Relaxed surfaces of HgNi3O4 (P-3m1)

Miller indices refer to the conventional cell with roughly a = 3.0 Å, c = 10.7 Å. A slab's termination, or an adsorbate's site, needn't be the most stable one. Unless it was free, the lattice is the bulk crystal's, which may come from another functional.

A (01-12) slab (6 Hg, 18 Ni and 24 O atoms), relaxed in r2SCAN:
48
Lattice="3.0212 0 0 0 11.9554 0 0 0 27.8252" pbc="T T F"
O 1.511 5.23 7.164
Ni 0 6.418 7.622
Hg 1.511 3.309 7.787
O 1.511 7.895 7.912
Ni 0 9.27 8.169
O 1.511 10.686 8.396
Ni 0 0.123 8.571
O 1.511 1.446 8.662
O 0 6.276 9.588
Ni 1.511 7.55 9.938
O 0 9.006 10.205
Hg 0 4.399 10.32
Ni 1.511 10.419 10.433
O 0 11.861 10.631
Ni 1.511 1.33 10.801
O 0 2.574 11.17
O 1.511 7.435 11.933
Ni 0 8.709 12.285
O 1.511 10.166 12.514
Hg 1.511 5.577 12.727
Ni 0 11.578 12.746
O 1.511 1.023 12.971
Ni 0 2.461 13.19
O 1.511 3.729 13.542
O 0 8.605 14.282
Ni 1.511 9.873 14.635
O 0 11.311 14.854
Ni 1.511 0.756 15.079
Hg 0 6.757 15.098
O 0 2.168 15.311
Ni 1.511 3.625 15.539
O 0 4.899 15.891
O 1.511 9.76 16.655
Ni 0 11.004 17.024
O 1.511 0.473 17.194
Ni 0 1.916 17.392
Hg 1.511 7.935 17.505
O 1.511 3.329 17.62
Ni 0 4.784 17.886
O 1.511 6.058 18.237
O 0 10.889 19.162
Ni 1.511 0.257 19.254
O 0 1.649 19.429
Ni 1.511 3.065 19.656
O 0 4.44 19.913
Hg 0 9.026 20.037
Ni 1.511 5.917 20.203
O 0 7.105 20.658
